Relaxed structures: Sc2GaBi3

Biaxial strain was applied to Sc2GaBi3 in the (11-20) plane. Positive strain is tensile. Indices refer to the conventional cell of the ordered crystal (P-6m2). The atoms and the rest of the lattice relaxed, so that the only stress is the imposed one.

Sc2GaBi3 (P-6m2), -0.75% biaxial strain in the (11-20) plane, relaxed in PBE (VASP):
{"group": "Amm2", "cell": {"a": 9.139, "b": 4.72, "c": 8.011}, "sites": [["Bi", "2a", 0, 0, 0.0038], ["Bi", "4c", 0.3251, 0, 0.3308], ["Ga", "2b", 0.5, 0, 0.6663], ["Sc", "4c", 0.1809, 0, 0.6674]]}

Sc2GaBi3 (P-6m2), -1.5% biaxial strain in the (11-20) plane, relaxed in PBE (VASP):
{"group": "Amm2", "cell": {"a": 9.07, "b": 4.78, "c": 7.95}, "sites": [["Bi", "2a", 0, 0, 0.0076], ["Bi", "4c", 0.3249, 0, 0.3281], ["Ga", "2b", 0.5, 0, 0.6665], ["Sc", "4c", 0.1808, 0, 0.6682]]}

Sc2GaBi3 (P-6m2), -2.25% biaxial strain in the (11-20) plane, relaxed in PBE (VASP):
{"group": "Amm2", "cell": {"a": 9.001, "b": 4.835, "c": 7.89}, "sites": [["Bi", "2a", 0, 0, 0.0109], ["Bi", "4c", 0.3245, 0, 0.3255], ["Ga", "2b", 0.5, 0, 0.6668], ["Sc", "4c", 0.1807, 0, 0.669]]}

Sc2GaBi3 (P-6m2), -2.25% biaxial strain in the (11-20) plane, other dimensions held, relaxed in PBE (VASP):
{"group": "Amm2", "cell": {"a": 9.001, "b": 4.66, "c": 7.89}, "sites": [["Bi", "2a", 0, 0, 0.0041], ["Bi", "4c", 0.3247, 0, 0.3305], ["Ga", "2b", 0.5, 0, 0.6666], ["Sc", "4c", 0.1799, 0, 0.6675]]}
